Relaxed structures: Ti5C3P2

One point defect at a time was put into Ti5C3P2: C vacancy (site 1 of 2); P-on-C antisite (site 2 of 2); Ti vacancy (site 3 of 3). The perfect cell has 40 atoms. Its lattice was held, and the atoms relaxed.

A neutral C vacancy (site 1 of 2) in Ti5C3P2 (R-3m), 40-atom cell, relaxed in r2SCAN:
{"group": "R-3m", "cell": {"a": 6.345, "c": 41.607}, "sites": [["C", "6c", 0, 0, 0.1364], ["C", "9e", 0, 0.5, 0], ["C", "18h", 0.0004, 0.5002, 0.8637], ["P", "6c", 0, 0, 0.4016], ["P", "18h", 0.0038, 0.5019, 0.5983], ["Ti", "3b", 0, 0, 0.5], ["Ti", "6c", 0, 0, 0.2235], ["Ti", "6c", 0, 0, 0.3054], ["Ti", "9d", 0, 0.5, 0.5], ["Ti", "18h", 0.0007, 0.5003, 0.7767], ["Ti", "18h", 0.0127, 0.5064, 0.3047]]}

A neutral C vacancy (site 1 of 2) in Ti5C3P2 (R-3m), 40-atom cell, relaxed in PBEsol:
{"group": "R-3m", "cell": {"a": 6.242, "c": 41.797}, "sites": [["C", "6c", 0, 0, 0.1367], ["C", "9e", 0, 0.5, 0], ["C", "18h", 0.0005, 0.5002, 0.8633], ["P", "6c", 0, 0, 0.4018], ["P", "18h", 0.0036, 0.5018, 0.598], ["Ti", "3b", 0, 0, 0.5], ["Ti", "6c", 0, 0, 0.223], ["Ti", "6c", 0, 0, 0.3058], ["Ti", "9d", 0, 0.5, 0.5], ["Ti", "18h", 0.0001, 0.5, 0.223], ["Ti", "18h", 0.0115, 0.5057, 0.3051]]}

A neutral P-on-C antisite (site 2 of 2) in Ti5C3P2 (R-3m), 40-atom cell, relaxed in r2SCAN:
{"group": "R3m", "cell": {"a": 6.345, "c": 41.607}, "sites": [["C", "3a", 0, 0, 0.0004], ["C", "3a", 0, 0, 0.1349], ["C", "9b", 0, 0.5, 0.0003], ["C", "9b", 0.0004, 0.5002, 0.8635], ["C", "9b", 0.0023, 0.5011, 0.1355], ["P", "3a", 0, 0, 0.4016], ["P", "3a", 0, 0, 0.5998], ["P", "3a", 0, 0, 0.8632], ["P", "9b", 0.001, 0.5005, 0.4018], ["P", "9b", 0.1672, 0.3344, 0.9319], ["Ti", "3a", 0, 0, 0.2239], ["Ti", "3a", 0, 0, 0.3058], ["Ti", "3a", 0, 0, 0.4995], ["Ti", "3a", 0, 0, 0.6948], ["Ti", "3a", 0, 0, 0.7764], ["Ti", "9b", 0, 0.5, 0.6949], ["Ti", "9b", 0.0213, 0.5106, 0.2254], ["Ti", "9b", 0.1677, 0.3355, 0.6392], ["Ti", "9b", 0.1683, 0.3366, 0.1089], ["Ti", "9b", 0.1761, 0.3522, 0.8319]]}

A neutral P-on-C antisite (site 2 of 2) in Ti5C3P2 (R-3m), 40-atom cell, relaxed in PBEsol:
{"group": "R3m", "cell": {"a": 6.242, "c": 41.797}, "sites": [["C", "3a", 0, 0, 0.0005], ["C", "3a", 0, 0, 0.1351], ["C", "9b", 0.0003, 0.5001, 0.8632], ["C", "9b", 0.0019, 0.5009, 0.1359], ["C", "9b", 0.1667, 0.3334, 0.3336], ["P", "3a", 0, 0, 0.4017], ["P", "3a", 0, 0, 0.5997], ["P", "3a", 0, 0, 0.863], ["P", "9b", 0.0008, 0.5004, 0.4019], ["P", "9b", 0.1676, 0.3351, 0.9317], ["Ti", "3a", 0, 0, 0.2234], ["Ti", "3a", 0, 0, 0.3062], ["Ti", "3a", 0, 0, 0.4996], ["Ti", "3a", 0, 0, 0.6945], ["Ti", "3a", 0, 0, 0.7766], ["Ti", "9b", 0.0001, 0.5001, 0.6946], ["Ti", "9b", 0.0211, 0.5106, 0.2251], ["Ti", "9b", 0.1675, 0.3351, 0.6395], ["Ti", "9b", 0.1682, 0.3365, 0.1093], ["Ti", "9b", 0.1757, 0.3514, 0.8318]]}

A neutral Ti vacancy (site 3 of 3) in Ti5C3P2 (R-3m), 40-atom cell, relaxed in r2SCAN:
{"group": "R3m", "cell": {"a": 6.345, "c": 41.607}, "sites": [["C", "3a", 0, 0, 0.3628], ["C", "3a", 0, 0, 0.4995], ["C", "3a", 0, 0, 0.6362], ["C", "9b", 0.0012, 0.5006, 0.4997], ["C", "9b", 0.0012, 0.5006, 0.3642], ["C", "9b", 0.0144, 0.5072, 0.6376], ["P", "3a", 0, 0, 0.0977], ["P", "3a", 0, 0, 0.903], ["P", "9b", 0.0002, 0.5001, 0.098], ["P", "9b", 0.0079, 0.5039, 0.9018], ["Ti", "3a", 0, 0, 0.0002], ["Ti", "3a", 0, 0, 0.1939], ["Ti", "3a", 0, 0, 0.7227], ["Ti", "3a", 0, 0, 0.8049], ["Ti", "9b", 0.0013, 0.5006, 0.1947], ["Ti", "9b", 0.0083, 0.5041, 0.9989], ["Ti", "9b", 0.1669, 0.3338, 0.0568], ["Ti", "9b", 0.1671, 0.3342, 0.1383], ["Ti", "9b", 0.1687, 0.3374, 0.6108]]}

A neutral Ti vacancy (site 3 of 3) in Ti5C3P2 (R-3m), 40-atom cell, relaxed in PBEsol:
{"group": "R3m", "cell": {"a": 6.242, "c": 41.797}, "sites": [["C", "3a", 0, 0, 0.1367], ["C", "3a", 0, 0, 0.8626], ["C", "3a", 0, 0, 0.9995], ["C", "9b", 0.0009, 0.5004, 0.8636], ["C", "9b", 0.0017, 0.5008, 0.9997], ["C", "9b", 0.011, 0.5055, 0.1376], ["P", "3a", 0, 0, 0.4033], ["P", "3a", 0, 0, 0.5976], ["P", "9b", 0.0004, 0.5002, 0.5977], ["P", "9b", 0.0122, 0.5061, 0.4023], ["Ti", "3a", 0, 0, 0.2226], ["Ti", "3a", 0, 0, 0.3052], ["Ti", "3a", 0, 0, 0.5004], ["Ti", "3a", 0, 0, 0.6934], ["Ti", "9b", 0.0014, 0.5007, 0.6942], ["Ti", "9b", 0.0065, 0.5033, 0.4992], ["Ti", "9b", 0.1669, 0.3339, 0.6385], ["Ti", "9b", 0.1671, 0.3341, 0.5564], ["Ti", "9b", 0.1685, 0.3371, 0.1113]]}
